Relaxed structures from a DFT study of one He atom in amorphous Zr2Al2O7

They can include metastable forms, forms that only their symmetry keeps from distorting, and reference structures, such as a clean host or a free molecule. Many lattices were held, and may come from another functional. Learned potentials proposed many of the starting structures, and made any amorphous part.

A cell of the film with one added He (20 Al, 1 He, 70 O and 20 Zr atoms), relaxed in r2SCAN+rVV10:
111
Lattice="10.8683 -0.01 0.0486 -0.01 10.9929 -0.0074 0.0486 -0.0073 10.4312" pbc="T T T"
Al 2.058 6.795 0.185
O 5.614 10.264 0.195
Al 2.627 1.58 0.326
O 3.822 6.184 0.267
O 0.255 7.18 0.335
O 2.454 8.547 0.352
Zr 7.614 10.091 0.364
O 2.011 3.191 0.936
O 10.82 4.622 1.044
O 9.444 9.066 1.137
O 6.901 3.916 1.229
Al 7.232 6.589 1.407
Zr 3.895 10.012 1.465
O 3.838 1.216 1.605
Zr 0.68 9.192 1.625
Zr 8.274 2.4 1.759
Al 10.607 6.169 1.849
O 7.702 0.361 1.958
O 1.872 6.054 2.015
O 8.872 6.485 2.004
O 7.093 8.335 1.957
Zr 3.982 5.946 2.178
O 4.329 8.097 2.216
O 10.224 2.401 2.436
O 2.075 10.288 2.379
O 4.525 3.975 2.527
Zr 1.064 3.673 2.59
O 6.07 6.024 2.65
Al 4.536 2.197 2.838
Al 6.314 4.213 2.932
O 0.128 7.639 2.968
O 5.293 10.44 3
O 6.321 2.131 3.148
Zr 8.886 8.449 3.146
O 10.299 10.084 3.231
O 8.09 3.917 3.425
Al 6.855 0.261 3.559
O 10.672 5.199 3.642
O 1.431 1.99 3.734
Zr 5.541 8.495 3.76
Zr 10.557 0.93 3.878
O 8.549 1.326 4.139
O 2.363 4.401 4.176
O 3.53 6.649 4.165
O 7.411 9.546 4.19
Al 9.004 5.16 4.293
Zr 1.435 6.475 4.332
O 3.958 1.986 4.453
O 8.478 6.822 4.562
O 5.966 4.185 4.821
Zr 7.406 2.65 5.226
Al 2.402 2.723 5.155
O 4.413 9.474 5.233
O 6.423 0.646 5.348
Zr 4.325 5.228 5.412
O 5.924 7.199 5.461
O 1.43 8.107 5.548
O 10.718 0.313 5.832
Zr 4.374 0.57 5.946
O 8.722 4.329 5.858
O 9.188 8.863 5.857
O 0.745 2.955 6.048
Al 7.722 7.574 6.019
O 2.483 1.222 6.301
O 1.217 5.752 6.286
O 3.405 3.798 6.424
Zr 0.158 9.378 6.507
Zr 7.963 10.512 6.692
O 8.258 1.663 6.796
Al 0.811 1.354 6.957
He 6.065 5.164 6.967
O 3.735 6.465 6.958
Zr 4.723 8.448 6.977
O 6.864 8.86 7.025
Al 0.908 4.274 7.18
O 5.016 1.943 7.361
Al 1.893 7.08 7.364
Al 8.778 4.86 7.549
O 8.077 6.53 7.518
O 4.638 10.384 7.662
O 0.252 7.779 7.889
O 2.776 8.599 7.897
O 1.169 10.754 7.953
Al 3.77 3.177 8.103
O 9.613 9.974 8.102
O 10.463 1.773 8.329
O 10.361 4.59 8.264
O 1.89 3.505 8.453
O 7.631 3.915 8.459
O 7.198 0.065 8.55
O 5.325 7.331 8.661
Zr 8.274 1.895 8.832
O 4.877 4.456 8.879
Al 4.077 6.048 8.894
O 2.236 6.216 8.933
Al 7.013 7.087 8.876
Zr 5.144 0.696 9.171
Al 2.195 9.686 9.169
Al 10.729 0.258 9.327
O 3.769 2.15 9.517
Zr 9.984 8.283 9.493
O 7.968 8.313 9.644
O 6.519 2.165 9.918
Zr 0.347 3.285 9.918
Al 6.47 4.076 9.872
O 0.511 9.717 10.008
O 3.202 10.841 10.042
O 9.122 0.392 10.189
O 6.955 5.927 10.209
O 0.94 1.296 10.339
O 9.196 2.907 10.43

A cell of the film with one added He (20 Al, 1 He, 70 O and 20 Zr atoms), relaxed in r2SCAN+rVV10:
111
Lattice="10.8683 -0.01 0.0486 -0.01 10.9929 -0.0074 0.0486 -0.0073 10.4312" pbc="T T T"
Al 2.073 6.803 0.198
O 5.61 10.267 0.193
Al 2.636 1.603 0.322
O 3.831 6.151 0.282
O 0.268 7.193 0.349
O 2.47 8.556 0.341
Zr 7.608 10.085 0.351
O 2.014 3.207 0.942
O 10.822 4.632 1.042
O 9.436 9.062 1.13
O 6.89 3.91 1.22
Al 7.222 6.578 1.401
Zr 3.892 10.007 1.46
O 3.832 1.213 1.606
Zr 0.679 9.187 1.639
Zr 8.264 2.387 1.725
Al 10.607 6.176 1.853
O 7.08 8.328 1.939
O 7.685 0.349 1.952
O 1.872 6.082 2.026
O 8.866 6.475 1.995
Zr 3.974 5.917 2.197
O 4.318 8.086 2.22
O 10.204 2.388 2.428
O 2.083 10.26 2.401
O 4.531 3.96 2.546
Zr 1.04 3.662 2.592
O 6.065 6.012 2.65
Al 4.534 2.184 2.843
Al 6.315 4.2 2.933
O 0.108 7.639 2.979
O 5.287 10.431 3.003
Zr 8.868 8.443 3.133
O 6.316 2.128 3.158
O 10.289 10.083 3.222
O 8.083 3.901 3.408
Al 6.854 0.254 3.563
O 10.659 5.207 3.646
O 1.417 1.978 3.733
Zr 5.521 8.488 3.762
Zr 10.543 0.924 3.879
O 8.538 1.301 4.145
O 2.336 4.387 4.141
O 3.543 6.636 4.183
O 7.399 9.531 4.189
Al 8.973 5.167 4.258
Zr 1.448 6.464 4.33
O 3.952 1.973 4.453
O 8.403 6.824 4.523
O 5.989 4.201 4.864
Al 2.404 2.727 5.145
Zr 7.408 2.645 5.229
O 4.406 9.468 5.241
O 6.419 0.636 5.353
Zr 4.369 5.263 5.462
O 5.891 7.174 5.482
O 1.413 8.094 5.553
O 10.72 0.307 5.833
O 8.726 4.323 5.828
Zr 4.371 0.567 5.948
O 9.182 8.851 5.87
O 0.749 2.955 6.045
Al 7.68 7.564 6.005
He 10.08 6.544 6.186
O 2.485 1.228 6.307
O 1.328 5.732 6.29
O 3.422 3.799 6.406
Zr 0.157 9.379 6.517
Zr 7.964 10.504 6.69
O 8.266 1.652 6.791
Al 0.812 1.355 6.954
O 3.764 6.48 6.999
Zr 4.72 8.458 6.997
O 6.851 8.862 7.014
Al 0.921 4.275 7.172
O 5.021 1.939 7.363
Al 1.908 7.083 7.381
Al 8.755 4.848 7.521
O 8.01 6.501 7.49
O 4.635 10.393 7.67
O 0.266 7.782 7.91
O 2.77 8.616 7.893
O 1.166 10.761 7.96
Al 3.785 3.187 8.086
O 9.616 9.979 8.114
O 10.356 4.61 8.226
O 10.467 1.781 8.328
O 7.625 3.894 8.432
O 1.898 3.515 8.45
O 7.201 0.058 8.554
O 5.316 7.378 8.711
Zr 8.284 1.889 8.822
O 4.916 4.483 8.807
Al 4.094 6.063 8.906
Al 7.002 7.08 8.871
O 2.251 6.228 8.95
Zr 5.144 0.707 9.173
Al 2.195 9.696 9.174
Al 10.733 0.27 9.337
O 3.792 2.187 9.528
Zr 9.993 8.293 9.507
O 7.976 8.303 9.626
O 6.534 2.162 9.921
Zr 0.352 3.302 9.91
Al 6.482 4.076 9.853
O 0.516 9.734 10.026
O 3.2 10.863 10.038
O 9.123 0.411 10.204
O 6.961 5.915 10.199
O 0.946 1.319 10.335
O 9.197 2.931 10.412

A cell of the film with one added He (20 Al, 1 He, 70 O and 20 Zr atoms), relaxed in r2SCAN+rVV10:
111
Lattice="10.8683 -0.01 0.0486 -0.01 10.9929 -0.0074 0.0486 -0.0073 10.4312" pbc="T T T"
O 3.871 6.161 0.244
Al 2.091 6.77 0.174
O 5.654 10.305 0.236
Al 2.634 1.584 0.327
O 0.295 7.172 0.327
He 5.707 7.818 0.44
O 2.499 8.53 0.371
Zr 7.632 10.008 0.552
O 2.012 3.198 0.915
O 10.806 4.612 1.038
O 6.972 4.076 1.218
O 9.503 9.038 1.185
Al 7.388 5.872 1.277
Zr 3.918 10.069 1.516
O 3.814 1.252 1.64
Zr 0.722 9.166 1.639
Zr 8.303 2.446 1.793
Al 10.626 6.174 1.828
O 8.878 6.472 1.925
O 7.747 0.462 1.993
O 1.922 6.029 2.001
Zr 4.063 6.051 2.174
O 7.178 8.629 2.186
O 4.356 8.167 2.312
O 10.236 2.415 2.434
O 2.101 10.281 2.406
Zr 1.09 3.683 2.577
O 4.519 4.042 2.614
O 6.148 6.038 2.58
Al 4.52 2.236 2.862
Al 6.292 4.209 3.042
O 0.152 7.619 2.97
O 5.332 10.552 3.037
O 6.315 2.24 3.117
Zr 8.923 8.466 3.213
O 10.337 10.096 3.25
O 8.087 3.971 3.432
Al 6.889 0.367 3.6
O 10.689 5.198 3.611
O 1.433 1.977 3.714
Zr 5.659 8.589 3.776
Zr 10.56 0.941 3.895
O 8.554 1.415 4.145
O 2.314 4.367 4.217
O 3.517 6.589 4.169
Al 9.05 5.164 4.294
Zr 1.449 6.449 4.338
O 7.49 9.728 4.391
O 3.957 2.031 4.478
O 8.479 6.804 4.529
O 6.004 4.237 4.933
Al 2.361 2.689 5.16
O 4.469 9.517 5.241
Zr 7.468 2.693 5.325
O 6.411 0.778 5.364
Zr 4.261 5.153 5.42
O 5.973 7.269 5.424
O 1.469 8.071 5.574
O 10.713 0.277 5.833
O 8.835 4.325 5.845
O 9.245 8.784 5.805
Zr 4.377 0.582 5.952
Al 7.755 7.539 6.012
O 0.714 2.91 6.063
O 2.46 1.175 6.272
O 1.207 5.726 6.297
O 3.32 3.764 6.45
Zr 0.177 9.346 6.515
Zr 7.982 10.477 6.591
O 8.383 1.611 6.761
O 3.748 6.454 6.921
Al 0.8 1.314 6.969
Zr 4.745 8.449 6.967
O 6.932 8.799 7.096
Al 0.92 4.239 7.186
O 4.975 1.94 7.379
Al 1.899 7.066 7.359
Al 8.815 4.838 7.536
O 8.118 6.495 7.475
O 4.628 10.374 7.671
O 0.267 7.766 7.913
O 2.8 8.574 7.911
O 1.182 10.737 7.973
Al 3.744 3.147 8.111
O 9.614 9.928 8.052
O 7.631 3.794 8.279
O 10.377 4.558 8.289
O 7.137 0.123 8.409
O 10.469 1.735 8.36
O 1.878 3.449 8.47
O 5.348 7.307 8.62
Zr 8.292 1.8 8.807
O 4.899 4.452 8.755
Al 7.055 7.144 8.789
Al 4.102 6.042 8.855
O 2.267 6.185 8.919
Zr 5.177 0.687 9.172
Al 2.232 9.669 9.186
Al 10.75 0.231 9.356
Zr 9.986 8.303 9.509
O 3.812 2.167 9.558
Al 6.481 4.035 9.674
O 7.977 8.317 9.678
O 6.54 2.199 9.929
Zr 0.337 3.261 9.926
O 7.073 5.815 9.98
O 0.545 9.701 10.024
O 3.223 10.844 10.066
O 9.104 0.265 10.156
O 0.942 1.276 10.372
O 9.175 2.86 10.426

A cell of the film with one added He (20 Al, 1 He, 70 O and 20 Zr atoms), relaxed in r2SCAN+rVV10:
111
Lattice="10.8683 -0.01 0.0486 -0.01 10.9929 -0.0074 0.0486 -0.0073 10.4312" pbc="T T T"
Al 2.066 6.804 0.2
O 5.616 10.293 0.217
Al 2.611 1.604 0.328
O 3.835 6.172 0.266
O 0.287 7.23 0.382
O 2.484 8.562 0.368
Zr 7.585 10.018 0.553
O 1.991 3.217 0.921
O 10.797 4.647 1.032
O 6.953 4.106 1.237
O 9.461 9.053 1.193
Al 7.32 5.928 1.321
Zr 3.892 10.053 1.495
O 3.795 1.247 1.63
Zr 0.69 9.182 1.657
Zr 8.276 2.453 1.792
Al 10.602 6.195 1.854
O 8.846 6.475 1.947
O 7.714 0.461 2
O 1.892 6.062 2.029
Zr 4.029 6.04 2.188
O 7.132 8.594 2.156
O 4.367 8.149 2.263
O 10.203 2.433 2.446
O 2.093 10.262 2.433
Zr 1.06 3.696 2.581
O 4.498 4.031 2.593
O 6.108 6.04 2.648
Al 4.494 2.232 2.854
O 0.109 7.639 3
O 5.306 10.533 3.028
O 6.29 2.236 3.122
Al 6.261 4.204 3.052
Zr 8.88 8.476 3.21
O 10.303 10.116 3.252
O 8.06 3.967 3.444
Al 6.856 0.357 3.602
O 10.655 5.212 3.622
O 1.415 1.989 3.71
Zr 5.617 8.576 3.773
Zr 10.541 0.955 3.907
O 8.53 1.404 4.156
O 2.293 4.388 4.205
O 3.501 6.624 4.182
Al 9.008 5.183 4.295
Zr 1.422 6.464 4.347
O 7.449 9.704 4.373
O 3.932 2.023 4.47
O 8.435 6.822 4.547
O 5.971 4.231 4.937
Al 2.352 2.712 5.154
O 4.441 9.527 5.244
Zr 7.441 2.695 5.316
O 6.39 0.766 5.369
Zr 4.272 5.214 5.449
O 5.916 7.251 5.457
O 1.425 8.083 5.587
O 10.69 0.287 5.842
O 8.783 4.345 5.848
O 9.199 8.804 5.841
Zr 4.351 0.596 5.956
O 0.691 2.919 6.046
Al 7.704 7.551 6.034
O 2.443 1.206 6.288
O 1.188 5.739 6.305
O 3.322 3.792 6.433
Zr 0.14 9.357 6.532
Zr 7.942 10.496 6.613
O 8.34 1.642 6.778
Al 0.778 1.33 6.974
O 3.718 6.478 6.961
Zr 4.695 8.473 6.981
O 6.878 8.826 7.096
Al 0.882 4.245 7.17
O 4.962 1.959 7.381
Al 1.855 7.079 7.381
Al 8.767 4.854 7.535
O 8.041 6.506 7.504
O 4.587 10.398 7.679
O 0.218 7.769 7.934
O 2.743 8.602 7.907
O 1.148 10.758 7.981
Al 3.722 3.174 8.101
O 9.586 9.953 8.08
O 7.603 3.838 8.337
O 10.34 4.548 8.258
O 7.108 0.146 8.424
O 10.44 1.756 8.362
O 1.854 3.473 8.454
O 5.278 7.386 8.684
Zr 8.259 1.834 8.825
O 4.864 4.484 8.763
Al 6.982 7.174 8.829
Al 4.065 6.074 8.882
O 2.227 6.215 8.947
Zr 5.142 0.711 9.177
Al 2.195 9.695 9.191
Al 10.712 0.256 9.365
Zr 9.954 8.339 9.53
O 3.78 2.193 9.552
Al 6.433 4.068 9.715
O 7.944 8.34 9.682
He 9.383 6.053 9.795
Zr 0.32 3.285 9.921
O 6.507 2.22 9.956
O 6.945 5.87 10.04
O 0.515 9.734 10.044
O 3.19 10.87 10.062
O 9.066 0.298 10.172
O 0.914 1.305 10.373
O 9.159 2.889 10.437

A cell of the film (20 Al, 70 O and 20 Zr atoms), relaxed in r2SCAN+rVV10:
110
Lattice="10.8683 -0.01 0.0486 -0.01 10.9929 -0.0074 0.0486 -0.0073 10.4312" pbc="T T T"
O 3.846 6.162 0.247
Al 2.068 6.777 0.177
O 5.625 10.283 0.211
Al 2.615 1.585 0.319
O 0.27 7.175 0.328
O 2.472 8.536 0.362
Zr 7.599 10.009 0.534
O 1.995 3.196 0.917
O 10.796 4.617 1.036
O 6.957 4.09 1.22
O 9.475 9.039 1.175
Al 7.348 5.901 1.294
Zr 3.901 10.046 1.486
O 3.805 1.239 1.62
Zr 0.697 9.171 1.636
Zr 8.284 2.439 1.784
Al 10.605 6.175 1.83
O 8.857 6.466 1.934
O 7.722 0.449 1.99
O 1.9 6.041 2.003
O 7.144 8.594 2.145
Zr 4.044 6.039 2.168
O 4.375 8.145 2.251
O 10.214 2.412 2.429
O 2.089 10.268 2.403
Zr 1.07 3.684 2.576
O 4.504 4.027 2.589
O 6.123 6.031 2.613
Al 4.5 2.226 2.846
Al 6.271 4.197 3.038
O 0.125 7.623 2.967
O 5.31 10.53 3.022
O 6.297 2.23 3.109
Zr 8.889 8.462 3.192
O 10.31 10.096 3.243
O 8.07 3.961 3.433
Al 6.864 0.351 3.593
O 10.667 5.2 3.614
O 1.414 1.984 3.717
Zr 5.628 8.574 3.763
Zr 10.543 0.939 3.89
O 8.537 1.402 4.144
O 2.305 4.381 4.203
O 3.509 6.614 4.162
Al 9.023 5.17 4.291
Zr 1.431 6.456 4.33
O 7.457 9.697 4.364
O 3.936 2.02 4.463
O 8.455 6.812 4.533
O 5.98 4.225 4.925
Al 2.355 2.706 5.156
O 4.45 9.517 5.236
Zr 7.451 2.689 5.313
O 6.396 0.764 5.357
Zr 4.268 5.191 5.426
O 5.938 7.253 5.436
O 1.437 8.08 5.563
O 10.7 0.286 5.829
O 8.801 4.335 5.847
O 9.212 8.796 5.827
Zr 4.36 0.588 5.947
Al 7.724 7.546 6.016
O 0.702 2.925 6.057
O 2.451 1.198 6.282
O 1.2 5.735 6.293
O 3.329 3.782 6.434
Zr 0.153 9.354 6.513
Zr 7.958 10.484 6.609
O 8.352 1.621 6.767
O 3.739 6.468 6.939
Al 0.785 1.327 6.965
Zr 4.721 8.46 6.969
O 6.896 8.809 7.093
Al 0.89 4.253 7.181
O 4.969 1.948 7.374
Al 1.875 7.075 7.36
Al 8.781 4.851 7.539
O 8.069 6.503 7.486
O 4.606 10.386 7.666
O 0.24 7.77 7.908
O 2.767 8.591 7.895
O 1.157 10.747 7.967
Al 3.731 3.163 8.099
O 9.595 9.949 8.063
O 7.609 3.813 8.304
O 10.35 4.574 8.282
O 7.121 0.126 8.422
O 10.448 1.749 8.354
O 1.86 3.471 8.46
O 5.303 7.361 8.672
Zr 8.269 1.818 8.814
O 4.879 4.469 8.76
Al 7.01 7.161 8.808
Al 4.081 6.061 8.864
O 2.244 6.202 8.922
Zr 5.151 0.697 9.167
Al 2.202 9.678 9.175
Al 10.717 0.236 9.347
O 3.784 2.174 9.543
Zr 9.966 8.302 9.51
Al 6.455 4.049 9.695
O 7.959 8.327 9.671
O 6.516 2.205 9.94
Zr 0.322 3.267 9.921
O 7.019 5.844 10.004
O 0.518 9.708 10.02
O 3.199 10.848 10.051
O 9.079 0.29 10.164
O 0.921 1.282 10.36
O 9.159 2.877 10.425
